Relaxed surfaces of Ti12Li8BrB32 (R-3m)

Miller indices refer to the conventional cell with roughly a = 6.1 Å, c = 50.5 Å. A slab's termination, or an adsorbate's site, needn't be the most stable one. Unless it was free, the lattice is the bulk crystal's, which may come from another functional.

A (0001) slab (32 B, 1 Br, 8 Li and 12 Ti atoms), relaxed in r2SCAN with the first 24 atoms held:
53
Lattice="6.0568 0 0 -3.0284 5.2454 0 0 0 29.4117" pbc="T T F"
Ti 3.028 1.748 12.583
Ti 0 1.75 12.583
Ti -1.513 4.37 12.583
Ti 1.513 4.37 12.583
B 0 0 14.187
B 3.028 0 14.185
B 1.514 0.874 14.186
B 4.543 0.874 14.186
B -1.514 2.623 14.185
B 1.514 2.623 14.185
B 0 3.497 14.186
B 3.028 3.497 14.186
Ti 0 1.748 15.794
Ti 3.028 1.748 15.794
Ti -1.514 4.371 15.794
Ti 1.514 4.371 15.794
B 0 0 17.402
B 3.028 0 17.402
B 1.514 0.874 17.403
B 4.542 0.874 17.403
B -1.514 2.623 17.402
B 1.514 2.623 17.402
B 0 3.497 17.401
B 3.028 3.497 17.403
Br 0 0 7.534
Li 0 1.653 9.445
Li -1.597 4.419 9.445
Li 1.597 4.419 9.445
Li 3.028 1.748 9.515
B 0 0 11.046
B 1.515 0.875 11.002
B 4.542 0.875 11.002
B -1.513 2.623 10.97
B 1.513 2.623 10.97
B 0 3.497 10.953
B 3.028 3.496 11.002
B 0 5.244 10.97
Ti 0 1.748 19.016
Ti 3.028 1.748 19.016
Ti -1.514 4.371 19.016
Ti 1.514 4.371 19.016
B 0 0 20.597
B 3.028 0 20.597
B 1.514 0.874 20.597
B 4.543 0.874 20.597
B -1.514 2.623 20.597
B 1.514 2.623 20.597
B 0 3.497 20.597
B 3.028 3.497 20.597
Li 0 1.748 22.011
Li 3.028 1.748 22.011
Li -1.514 4.371 22.011
Li 1.514 4.371 22.011

A (0001) slab (64 B, 2 Br, 16 Li and 24 Ti atoms), relaxed in r2SCAN:
106
Lattice="6.0568 0 0 0 10.4907 0 0 0 31.5883" pbc="T T F"
Br 0 0.012 7.503
Li 0 1.642 9.481
Li 1.431 9.672 9.476
Li 4.626 9.672 9.476
Li 3.028 1.72 9.57
Li 1.512 4.364 9.598
Li 4.545 4.364 9.598
Li 0 7.019 9.586
Li 3.028 7.007 9.593
B 3.028 0 10.983
B 1.513 0.869 11.013
B 4.544 0.869 11.013
B 1.511 2.611 10.98
B 4.546 2.611 10.98
B 0 3.487 10.976
B 3.028 3.488 10.979
B 0 5.244 10.981
B 3.028 5.245 10.98
B 1.513 6.125 10.98
B 4.544 6.125 10.98
B 1.513 7.881 10.979
B 4.544 7.881 10.979
B 0 8.751 11.011
B 3.028 8.753 10.969
B 0 0 11.053
Ti 3.028 1.749 12.588
Ti 0 1.75 12.59
Ti 1.514 4.372 12.571
Ti 4.543 4.372 12.571
Ti 0 6.993 12.576
Ti 3.028 6.994 12.572
Ti 1.516 9.615 12.591
Ti 4.541 9.615 12.591
B 3.028 -0.001 14.188
B 1.514 0.874 14.188
B 4.543 0.874 14.188
B 1.515 2.624 14.184
B 4.542 2.624 14.184
B 0 3.498 14.183
B 3.028 3.498 14.183
B 0 5.247 14.182
B 3.028 5.247 14.181
B 1.515 6.12 14.182
B 4.542 6.12 14.182
B 1.514 7.867 14.185
B 4.543 7.867 14.185
B 0 8.741 14.188
B 3.028 8.741 14.187
B 0 10.489 14.191
Ti 0 1.748 15.794
Ti 3.028 1.748 15.794
Ti 1.514 4.374 15.789
Ti 4.543 4.374 15.789
Ti 0 6.994 15.794
Ti 3.028 6.994 15.794
Ti 1.514 9.614 15.799
Ti 4.543 9.614 15.799
B 1.515 0.873 17.404
B 4.542 0.873 17.404
B 1.514 2.623 17.4
B 4.543 2.623 17.4
B 0 3.498 17.397
B 3.028 3.498 17.4
B 0 5.246 17.4
B 3.028 5.247 17.401
B 1.514 6.121 17.403
B 4.543 6.121 17.403
B 1.515 7.868 17.406
B 4.542 7.868 17.406
B 0 8.741 17.406
B 3.028 8.74 17.407
B 0 10.49 17.405
B 3.028 10.489 17.405
Ti 0 1.747 18.998
Ti 3.028 1.748 19
Ti 1.516 4.372 18.998
Ti 4.541 4.372 18.998
Ti 0 6.995 19.012
Ti 3.028 6.994 19.016
Ti 1.514 9.616 19.017
Ti 4.543 9.616 19.017
B 0 3.497 20.535
B 0 0.01 20.612
B 3.028 0.009 20.609
B 1.511 0.886 20.608
B 4.546 0.886 20.608
B 1.513 2.628 20.576
B 4.544 2.628 20.576
B 3.028 3.497 20.605
B 0 5.237 20.577
B 3.028 5.235 20.619
B 1.513 6.107 20.609
B 4.544 6.107 20.609
B 1.513 7.862 20.608
B 4.544 7.862 20.608
B 0 8.743 20.607
B 3.028 8.742 20.608
Li 3.028 1.777 22.018
Li 0 6.968 22.002
Li 3.028 6.981 21.995
Li 1.512 9.624 21.99
Li 4.545 9.624 21.99
Li 0 1.855 22.107
Li 1.431 4.316 22.112
Li 4.626 4.316 22.112
Br 0 3.485 24.086

A (10-17) slab (96 B, 3 Br, 24 Li and 36 Ti atoms), relaxed in r2SCAN with the first 53 atoms held:
159
Lattice="6.0568 0 0 -3.0284 20.8569 0 0 0 26.7679" pbc="T T F"
B 0 18.334 11.597
B 3.028 18.317 11.612
Li -1.471 16.617 11.733
Li 1.471 16.617 11.733
B 1.514 1.6 11.851
B 4.543 1.6 11.851
B 0 5.744 12.087
B 3.028 5.742 12.088
Ti 0 20.645 12.084
Ti 3.028 20.644 12.082
Ti 1.514 3.928 12.323
Ti 4.543 3.928 12.323
B 1.515 9.877 12.33
B 4.542 9.877 12.33
Br 0 14.356 12.323
B -1.515 18.835 12.316
B 1.515 18.835 12.316
B 0 2.113 12.558
B 3.028 2.112 12.559
Ti 0 8.067 12.562
Ti 3.028 8.068 12.564
B 1.515 6.255 12.795
B 4.542 6.255 12.795
Li -1.471 12.095 12.913
Li 1.471 12.095 12.913
B 0 10.378 13.049
B 3.028 10.395 13.034
B -1.516 19.875 13.723
B 1.516 19.875 13.723
Li 0 18.218 13.843
Li 3.028 18.2 13.918
B 0 3.138 13.974
B 3.028 3.139 13.974
Ti 1.516 1.328 14.208
Ti 4.541 1.328 14.208
B 1.514 7.282 14.21
B 4.543 7.282 14.21
Ti 0 5.467 14.447
Ti 3.028 5.467 14.447
B 0 20.375 14.441
B 3.028 20.409 14.414
B 0 11.381 14.479
B 3.028 11.415 14.453
B 1.514 3.651 14.683
B 4.543 3.651 14.683
Ti 1.516 9.605 14.685
Ti 4.541 9.605 14.685
B 0 7.795 14.919
B 3.028 7.794 14.919
Li 0 13.59 14.976
Li 3.028 13.572 15.05
B -1.513 11.915 15.171
B 1.513 11.915 15.171
Li -1.582 13.659 7.351
Li 1.582 13.659 7.351
B 3.028 15.389 7.53
B 0 15.271 7.561
B -1.512 19.322 7.686
B 1.512 19.322 7.686
B 0 2.573 7.925
B 3.028 2.573 7.925
B -1.514 15.806 7.906
B 1.514 15.806 7.906
Ti 0 17.639 7.867
Ti 3.028 17.67 7.87
Ti 1.516 0.898 8.115
Ti 4.541 0.898 8.115
B 1.515 6.622 8.217
B 4.542 6.622 8.217
B 0 19.91 8.197
B 3.028 19.911 8.199
Ti 0 5 8.334
Ti 3.028 4.999 8.336
Br 3.028 11.643 8.254
B 1.514 3.158 8.446
B 4.543 3.158 8.446
Li 1.552 8.926 8.6
Li 4.505 8.926 8.6
B 0 7.229 8.771
B 3.028 7.215 8.788
B -1.513 16.87 9.437
B 1.513 16.87 9.437
Li 3.028 15.134 9.646
B 0 0.091 9.694
B 3.028 0.091 9.693
Li 0 15.139 9.761
B 1.514 4.197 9.943
B 4.543 4.197 9.943
Ti -1.515 19.154 9.993
Ti 1.515 19.154 9.993
Ti 0 2.39 10.237
Ti 3.028 2.389 10.237
B 0 8.336 10.17
B 3.028 8.308 10.197
B 3.028 17.306 10.185
B 0 17.356 10.153
B 1.514 0.588 10.419
B 4.542 0.588 10.419
Ti 1.514 6.521 10.474
Ti 4.543 6.521 10.474
B 0 4.711 10.66
B 3.028 4.711 10.66
Li 3.028 10.518 10.702
Li 0 10.483 10.788
B 1.515 8.842 10.9
B 4.541 8.842 10.9
B 0 0.546 15.869
B 3.028 0.531 15.881
Li -1.558 19.697 15.978
Li 1.558 19.697 15.978
B 1.514 4.681 16.109
B 4.542 4.681 16.109
Br 3.028 17.103 16.207
Ti 0 2.87 16.297
Ti 3.028 2.869 16.297
B 3.028 8.801 16.349
B 0 8.801 16.351
Ti 1.514 6.998 16.529
Ti 4.543 6.998 16.529
B 1.514 1.055 16.594
B 4.543 1.055 16.594
B -1.515 12.925 16.612
B 1.515 12.925 16.612
B 0 5.195 16.824
B 3.028 5.194 16.824
Ti 0 11.096 16.777
Ti 3.028 11.086 16.771
B 1.514 9.293 17.073
B 4.543 9.293 17.073
B 0 13.385 17.347
Li -1.581 15.162 17.284
Li 1.581 15.162 17.284
B 3.028 13.337 17.371
B 1.514 2.176 17.994
B 4.543 2.176 17.994
Li 0 0.541 18.149
Li 3.028 0.543 18.151
B 0 6.232 18.319
B 3.028 6.232 18.319
Ti 1.514 4.398 18.433
Ti 4.543 4.398 18.433
B 0 2.781 18.554
B 3.028 2.779 18.555
B 1.515 10.321 18.562
B 4.542 10.321 18.562
Ti 0 8.486 18.656
Ti 3.028 8.488 18.653
B 1.514 6.816 18.842
B 4.543 6.816 18.842
Ti -1.513 12.57 18.915
Ti 1.513 12.57 18.915
B 0 14.387 18.921
B 3.028 14.33 18.981
B 0 10.899 19.077
B 3.028 10.894 19.078
B -1.514 14.784 19.477
B 1.514 14.784 19.477
Li 0 15.731 20.626
Li 3.028 15.628 20.714

A (01-18) slab (96 B, 3 Br, 24 Li and 36 Ti atoms), relaxed in r2SCAN with the first 53 atoms held:
159
Lattice="6.0568 0 0 0 21.9287 0 0 0 25.5464" pbc="T T F"
B 3.028 5.949 11.39
B 0 5.967 11.403
B 1.514 10.095 11.419
B 4.543 10.095 11.419
B 0 14.244 11.449
B 3.028 14.245 11.451
B 1.515 18.386 11.475
B 4.542 18.386 11.475
Ti 1.516 7.744 11.743
Ti 4.541 7.744 11.743
Li 0 20.019 11.692
Li 3.028 20.096 11.691
Br 3.028 0.927 11.771
Ti 0 11.891 11.771
Ti 3.028 11.891 11.771
Ti 1.516 16.038 11.799
Ti 4.541 16.038 11.799
Li 3.028 3.686 11.851
Li 0 3.764 11.85
B 1.515 5.396 12.067
B 4.542 5.396 12.067
B 0 9.538 12.092
B 3.028 9.537 12.091
B 1.514 13.687 12.123
B 4.543 13.687 12.123
B 0 17.815 12.139
B 3.028 17.834 12.152
B 1.516 4.293 13.425
B 4.541 4.293 13.425
B 0 8.423 13.438
B 3.028 8.422 13.438
B 1.514 12.573 13.47
B 4.542 12.573 13.47
B 0 16.68 13.467
B 3.028 16.714 13.494
Li 1.557 2.061 13.813
Li 4.499 2.061 13.813
Ti 0 6.072 13.762
Ti 3.028 6.073 13.761
Ti 1.514 10.218 13.791
Ti 4.543 10.218 13.791
Ti 0 14.363 13.821
Ti 3.028 14.364 13.819
Li 1.471 18.375 13.768
Li 4.586 18.375 13.768
B 0 3.722 14.088
B 3.028 3.756 14.114
B 1.514 7.864 14.111
B 4.543 7.864 14.111
B 0 12.014 14.143
B 3.028 12.014 14.143
B 1.513 16.143 14.157
B 4.544 16.143 14.157
Li 3.028 1.184 7.091
Li 0 1.35 7.427
B 0 9.47 7.501
B 3.028 9.472 7.502
B 1.514 13.524 7.47
B 4.543 13.524 7.47
B 0 17.636 7.503
B 3.028 17.631 7.498
B 1.509 21.614 7.568
B 4.548 21.614 7.568
Ti 1.514 11.08 7.724
Ti 4.543 11.08 7.724
Li 0 7.163 7.763
Li 3.028 7.208 7.756
Ti 0 15.181 7.765
Ti 3.028 15.181 7.767
Ti 1.509 19.287 7.782
Ti 4.547 19.287 7.782
B 0 21.121 7.949
B 3.028 21.096 7.896
B 1.513 8.833 8.022
B 4.544 8.833 8.022
B 0 12.907 7.953
B 3.028 12.907 7.954
B 1.515 17.016 7.976
B 4.541 17.016 7.976
Br 0 3.715 8.297
B 1.513 7.633 9.35
B 4.544 7.633 9.35
B 0 11.775 9.38
B 3.028 11.775 9.38
B 1.514 15.886 9.396
B 4.543 15.886 9.396
B 3.028 19.945 9.371
B 0 19.977 9.41
Li 1.454 5.375 9.759
Li 4.603 5.375 9.759
Ti 0 9.422 9.761
Ti 3.028 9.418 9.759
Ti 1.514 13.557 9.79
Ti 4.543 13.557 9.79
Ti 3.028 17.648 9.811
Ti 0 17.653 9.808
Li 1.579 21.717 9.762
Li 4.478 21.717 9.762
B 0 7.089 10.047
B 3.028 7.057 10.021
B 1.514 11.216 10.062
B 4.542 11.216 10.062
B 0 15.343 10.085
B 3.028 15.343 10.087
B 1.516 19.465 10.1
B 4.541 19.465 10.1
Br 0 20.609 14.284
B 0 2.653 15.477
B 3.028 2.652 15.48
B 1.514 6.769 15.474
B 4.542 6.769 15.474
B 0 10.892 15.5
B 3.028 10.893 15.5
B 1.514 15.027 15.53
B 4.543 15.027 15.53
Li 0 16.647 15.726
Li 3.028 16.642 15.731
Ti 1.514 4.461 15.755
Ti 4.543 4.461 15.755
Ti 0 8.555 15.769
Ti 3.028 8.555 15.77
Ti 1.514 12.684 15.805
Ti 4.543 12.684 15.805
Li 0 0.423 15.995
Li 3.028 0.424 16.013
B 1.514 2.164 16.19
B 4.543 2.164 16.19
B 0 6.232 16.164
B 3.028 6.235 16.166
B 1.514 10.334 16.181
B 4.543 10.334 16.181
B 0 14.463 16.217
B 3.028 14.464 16.216
B 0 13.265 17.544
B 3.028 13.266 17.544
B 0 5.112 17.586
B 3.028 5.111 17.581
B 1.514 9.204 17.607
B 4.543 9.204 17.607
B 1.514 1.055 17.705
B 4.542 1.055 17.705
Ti 0 2.847 17.796
Ti 3.028 2.848 17.8
Ti 1.514 6.934 17.797
Ti 4.543 6.934 17.797
Ti 0 11.022 17.837
Ti 3.028 11.021 17.838
Li 1.514 14.885 17.804
Li 4.543 14.885 17.804
B 1.514 4.504 18.063
B 4.543 4.504 18.063
B 0 8.588 18.091
B 3.028 8.589 18.091
B 1.514 12.628 18.064
B 4.542 12.628 18.064
B 0 0.589 18.202
B 3.028 0.588 18.2
Li 1.514 21.512 19.303
Li 4.542 21.512 19.303

A (11-23) slab (128 B, 4 Br, 32 Li and 48 Ti atoms), relaxed in r2SCAN with the first 82 atoms held:
212
Lattice="10.4907 0 0 -1.7485 17.1577 0 0 0 27.3881" pbc="T T F"
Ti 3.497 15.554 11.437
Ti 8.742 15.554 11.437
B 0 17.136 11.721
B 1.748 17.137 11.721
B 5.245 17.138 11.721
B 6.994 17.137 11.721
Li 6.145 9.125 11.779
Li 0.899 9.11 11.864
Ti -0.002 1.557 12.004
Ti 5.245 1.557 12.004
B -0.874 10.549 12.077
B 4.372 10.549 12.079
B 2.622 10.565 12.082
B 7.867 10.566 12.08
B 1.748 3.092 12.279
B 3.495 3.118 12.284
B 6.995 3.134 12.287
B 8.742 3.14 12.288
Ti 0.873 12.126 12.359
Ti 6.119 12.126 12.362
Li 5.245 4.508 12.533
Li 0.05 4.566 12.543
B -0.874 13.703 12.644
B 2.622 13.704 12.644
B 4.371 13.703 12.643
B 7.868 13.704 12.643
Br 1.748 6.708 12.928
Ti 0.874 15.287 12.928
Ti 6.12 15.287 12.928
B -0.874 16.87 13.211
B 2.623 16.871 13.211
B 4.371 16.869 13.212
B 7.868 16.87 13.212
Li 3.447 8.85 13.312
Li 8.742 8.908 13.322
Ti 2.624 1.29 13.496
Ti 7.869 1.29 13.493
B 0.001 10.298 13.571
B 1.748 10.324 13.576
B 5.245 10.276 13.567
B 6.993 10.282 13.568
B 0.875 2.851 13.773
B 4.371 2.867 13.778
B 6.12 2.85 13.776
B 9.616 2.867 13.776
Ti 3.499 11.859 13.851
Ti 8.742 11.859 13.851
Li 2.598 4.306 13.991
Li 7.843 4.291 14.076
B 0 13.437 14.134
B 1.748 13.438 14.134
B 5.245 13.437 14.134
B 6.994 13.436 14.134
Ti 3.497 15.02 14.418
Ti 8.742 15.02 14.418
B 0 16.603 14.702
B 1.748 16.602 14.702
B 5.245 16.601 14.702
B 6.993 16.602 14.702
Li 0.899 8.591 14.76
Li 6.145 8.575 14.845
Ti 0 1.023 14.985
Ti 5.243 1.023 14.985
B -0.874 10.014 15.06
B 2.622 10.031 15.06
B 4.372 10.015 15.058
B 7.867 10.031 15.063
B 1.749 2.6 15.268
B 3.497 2.606 15.269
B 6.994 2.557 15.26
B 8.741 2.583 15.265
Ti 0.873 11.591 15.343
Ti 6.119 11.592 15.34
Li 0 3.973 15.514
Li 5.295 4.031 15.524
B -0.874 13.169 15.624
B 2.622 13.17 15.624
B 4.371 13.169 15.625
B 7.868 13.169 15.625
Br 6.994 6.173 15.908
Ti 0.874 14.752 15.908
Ti 6.12 14.752 15.908
Li 3.499 10.249 7.107
Li 8.737 10.246 7.111
B 0.092 11.383 7.69
B 1.656 11.385 7.689
B 5.34 11.366 7.698
B 6.898 11.365 7.702
Ti 3.497 13.066 7.901
Ti 8.743 13.068 7.901
B 0.025 14.525 8.198
B 1.724 14.526 8.198
B 5.27 14.527 8.196
B 6.971 14.527 8.197
Ti 3.497 16.099 8.448
Ti 8.744 16.097 8.45
B 1.774 0.501 8.762
B 3.473 0.496 8.763
B 7.019 0.5 8.763
B 8.719 0.494 8.763
Li 6.138 9.616 8.907
Li 0.875 9.71 8.856
Ti 0.001 1.971 8.997
Ti 5.245 1.984 9.002
B -0.89 11.117 9.046
B 2.637 11.121 9.045
B 4.362 11.119 9.05
B 7.878 11.127 9.051
Li -0.017 4.876 9.259
B 7.086 3.56 9.386
B 8.646 3.601 9.387
B 1.842 3.65 9.401
B 3.402 3.669 9.422
Li 5.33 5.017 9.376
Ti 0.874 12.705 9.406
Ti 6.119 12.713 9.404
B -0.876 14.263 9.653
B 2.625 14.264 9.652
B 4.368 14.264 9.652
B 7.871 14.264 9.653
Ti 0.875 15.829 9.931
Ti 6.12 15.828 9.931
B 0.873 0.239 10.219
B 4.374 0.241 10.218
B 6.117 0.238 10.217
B 9.621 0.237 10.218
Br 6.613 7.181 10.252
Li 8.681 9.415 10.302
Li 3.513 9.467 10.308
Ti 2.623 1.787 10.524
Ti 7.873 1.772 10.537
B 0.004 10.823 10.575
B 1.742 10.828 10.579
B 5.254 10.855 10.583
B 6.986 10.873 10.585
B 0.86 3.383 10.75
B 4.389 3.401 10.753
B 6.111 3.362 10.751
B 9.627 3.399 10.751
Ti 3.496 12.409 10.855
Ti 8.744 12.408 10.855
Li 7.82 4.874 11.013
Li 2.589 4.851 11.138
B -0.003 13.984 11.155
B 1.752 13.984 11.155
B 5.242 13.985 11.155
B 6.997 13.985 11.156
B -0.87 16.321 16.19
B 2.619 16.324 16.19
B 4.375 16.323 16.19
B 7.865 16.322 16.19
Li 3.465 8.321 16.274
Li 8.708 8.266 16.281
Ti 2.624 0.74 16.488
Ti 7.867 0.737 16.489
B 0.013 9.761 16.593
B 1.734 9.768 16.593
B 5.26 9.765 16.594
B 6.983 9.8 16.597
B 0.866 2.271 16.753
B 4.377 2.329 16.767
B 6.113 2.307 16.762
B 9.623 2.301 16.76
Ti 3.501 11.37 16.819
Ti 8.742 11.377 16.819
Li 2.553 3.765 17.043
Li 7.855 3.758 16.995
B 0.003 12.911 17.128
B 1.748 12.909 17.127
B 5.248 12.91 17.128
B 6.992 12.913 17.128
Br 0.958 5.821 17.167
Ti 3.498 14.48 17.416
Ti 8.742 14.479 17.418
B 0.003 16.044 17.692
B 1.747 16.045 17.693
B 5.247 16.046 17.694
B 6.992 16.045 17.694
Ti -0.001 0.438 17.942
Ti 5.246 0.443 17.939
Li 6.164 8.152 17.907
B 2.718 9.533 17.939
B 4.276 9.5 17.932
B 7.961 9.542 17.942
B 9.515 9.529 17.93
Li 0.873 8.155 18.005
B 1.759 2.018 18.288
B 3.481 2.036 18.294
B 7.008 2.041 18.294
B 8.73 2.046 18.289
Ti 0.875 11.172 18.344
Ti 6.121 11.172 18.345
Li 0.039 3.555 18.424
Li 5.244 3.45 18.478
B -0.897 12.656 18.585
B 2.648 12.65 18.584
B 4.348 12.655 18.584
B 7.891 12.655 18.585
Ti 0.876 14.21 18.897
Ti 6.118 14.211 18.898
B -0.897 15.781 19.148
B 2.648 15.784 19.147
B 4.348 15.785 19.149
B 7.893 15.784 19.149
Ti 2.623 0.085 19.442
Ti 7.87 0.087 19.443
B 0.778 1.794 19.635
B 4.462 1.773 19.649
B 6.025 1.778 19.645
B 9.712 1.799 19.637
Li 2.617 2.92 20.22
Li 7.871 2.917 20.224

A (11-20) slab (128 B, 4 Br, 32 Li and 48 Ti atoms), relaxed in r2SCAN with the first 106 atoms held:
212
Lattice="10.4907 0 0 3.4969 16.8883 0 0 0 25.3427" pbc="T T F"
Ti 0 0 10.378
Ti 5.245 0 10.378
B 1.748 1.607 10.378
B 3.496 1.608 10.378
B 6.994 1.609 10.378
B 8.742 1.608 10.378
Ti 5.245 3.211 10.378
Ti 10.489 3.211 10.378
B 1.748 4.77 10.378
B 3.495 4.797 10.378
B 6.995 4.813 10.378
B 8.742 4.82 10.378
Li 5.245 6.209 10.378
Li 10.541 6.268 10.378
Br 1.748 8.444 10.378
Li 3.447 10.621 10.378
Li 8.742 10.679 10.378
B 5.245 12.069 10.378
B 6.993 12.075 10.378
B 10.492 12.091 10.378
B 12.239 12.118 10.378
Ti 3.499 13.677 10.378
Ti 8.742 13.677 10.378
B 5.245 15.28 10.378
B 6.994 15.279 10.378
B 10.491 15.28 10.378
B 12.239 15.281 10.378
Li 2.598 6.268 11.849
Li 11.39 10.621 11.849
Ti 2.623 0 11.893
Ti 7.868 0 11.893
B 0.874 1.608 11.892
B 4.371 1.609 11.892
B 6.12 1.608 11.893
B 9.617 1.609 11.893
Ti 2.624 3.211 11.894
Ti 7.869 3.211 11.891
B 4.371 4.813 11.893
B 6.12 4.797 11.894
B 9.616 4.813 11.892
B 11.366 4.797 11.891
Li 7.843 6.268 11.936
Li 6.145 10.621 11.936
B 2.622 12.091 11.891
B 4.372 12.075 11.892
B 7.867 12.091 11.894
B 9.617 12.075 11.893
Ti 6.119 13.677 11.891
Ti 11.364 13.677 11.894
B 4.371 15.279 11.893
B 7.868 15.28 11.893
B 9.616 15.279 11.892
B 13.113 15.28 11.892
Ti 0 0 13.407
Ti 5.245 0 13.407
B 1.748 1.609 13.407
B 3.497 1.608 13.407
B 6.994 1.607 13.407
B 8.742 1.608 13.407
Ti 5.243 3.211 13.407
Ti 10.491 3.211 13.407
B 1.749 4.813 13.407
B 3.497 4.82 13.407
B 6.994 4.77 13.407
B 8.741 4.797 13.407
Li 10.491 6.209 13.407
Li 5.295 6.268 13.407
Br 6.994 8.444 13.407
Li 8.692 10.621 13.407
Li 3.497 10.679 13.407
B 5.247 12.091 13.407
B 6.994 12.118 13.407
B 10.491 12.069 13.407
B 12.238 12.075 13.407
Ti 3.497 13.677 13.407
Ti 8.744 13.677 13.407
B 5.246 15.28 13.407
B 6.994 15.281 13.407
B 10.491 15.28 13.407
B 12.239 15.279 13.407
Ti 2.623 0 14.921
Ti 7.868 0 14.921
B 0.874 1.608 14.921
B 4.371 1.609 14.921
B 6.12 1.608 14.921
B 9.617 1.609 14.921
Ti 2.624 3.211 14.919
Ti 7.869 3.211 14.923
B 4.371 4.813 14.92
B 6.12 4.797 14.92
B 9.616 4.813 14.922
B 11.366 4.797 14.922
Li 7.843 6.268 14.878
Li 6.145 10.621 14.878
B 2.622 12.091 14.922
B 4.372 12.075 14.922
B 7.867 12.091 14.92
B 9.617 12.075 14.92
Ti 6.119 13.677 14.923
Ti 11.364 13.677 14.919
B 4.371 15.279 14.921
B 7.868 15.28 14.921
B 9.616 15.279 14.921
B 13.113 15.28 14.921
Li 2.598 6.268 14.964
Li 11.39 10.621 14.964
Li 5.271 6.038 7.124
Li 10.488 6.002 7.085
Li 3.499 10.887 7.085
Li 8.716 10.85 7.124
Ti 0 0 7.345
Ti 5.245 0 7.345
Ti 5.247 3.085 7.348
Ti 10.49 3.085 7.347
Ti 3.498 13.803 7.347
Ti 8.74 13.803 7.348
B 1.773 1.594 7.375
B 3.473 1.592 7.376
B 7.018 1.593 7.377
B 8.717 1.593 7.377
B 8.649 4.785 7.446
B 5.339 12.104 7.446
B 5.271 15.296 7.377
B 6.969 15.295 7.377
B 10.515 15.296 7.376
B 12.215 15.294 7.375
B 1.843 4.799 7.452
B 3.402 4.811 7.454
B 7.09 4.773 7.454
B 6.898 12.115 7.454
B 10.585 12.078 7.454
B 12.144 12.09 7.452
Ti 2.623 0.001 8.847
Ti 7.868 -0.001 8.847
B 4.386 4.799 8.822
B 6.108 4.774 8.824
B 9.63 4.803 8.824
B 11.352 4.786 8.823
B 2.636 12.102 8.823
B 4.358 12.085 8.824
B 7.879 12.114 8.824
B 9.602 12.09 8.822
B 0.872 1.596 8.854
B 4.374 1.596 8.855
B 6.118 1.594 8.855
B 9.619 1.596 8.854
Ti 2.624 3.169 8.883
Ti 7.869 3.168 8.889
Li 2.592 6.287 8.94
Li 7.845 6.281 8.899
Li 6.143 10.608 8.899
Li 11.395 10.601 8.94
Ti 6.118 13.72 8.889
Ti 11.364 13.719 8.883
B 4.368 15.293 8.854
B 7.87 15.294 8.855
B 9.614 15.292 8.855
B 13.115 15.292 8.854
Br 6.994 8.444 9.684
Br 1.748 8.444 16.194
B 1.751 1.593 16.445
B 3.494 1.596 16.445
B 6.995 1.597 16.446
B 8.739 1.596 16.446
Ti 5.247 3.174 16.414
Ti 10.488 3.168 16.413
Li 5.245 6.234 16.396
Li 10.555 6.3 16.408
Li 3.433 10.588 16.408
Li 8.742 10.654 16.396
Ti 3.5 13.72 16.413
Ti 8.741 13.714 16.414
B 5.249 15.292 16.446
B 6.992 15.292 16.446
B 10.493 15.292 16.445
B 12.236 15.295 16.445
Ti 0 0 16.452
Ti 5.245 0 16.452
B 1.761 4.753 16.476
B 3.482 4.784 16.477
B 7.008 4.806 16.477
B 8.73 4.811 16.478
B 5.257 12.077 16.478
B 6.979 12.083 16.477
B 10.505 12.105 16.477
B 12.227 12.135 16.476
B 4.464 4.804 17.844
B 9.716 4.796 17.85
B 11.274 4.773 17.842
B 2.714 12.115 17.842
B 4.272 12.092 17.85
B 9.523 12.085 17.844
B 0.851 1.59 17.924
B 4.396 1.591 17.922
B 6.094 1.598 17.924
B 9.641 1.594 17.924
B 6.027 4.795 17.859
B 7.961 12.093 17.859
B 4.346 15.295 17.924
B 7.893 15.29 17.924
B 9.592 15.297 17.922
B 13.136 15.298 17.924
Ti 2.624 -0.001 17.955
Ti 7.867 0.001 17.955
Ti 2.622 3.089 17.953
Ti 7.868 3.089 17.954
Ti 6.12 13.799 17.954
Ti 11.365 13.799 17.953
Li 2.59 6.127 18.088
Li 11.397 10.761 18.088
Li 7.874 6 18.227
Li 6.113 10.889 18.227
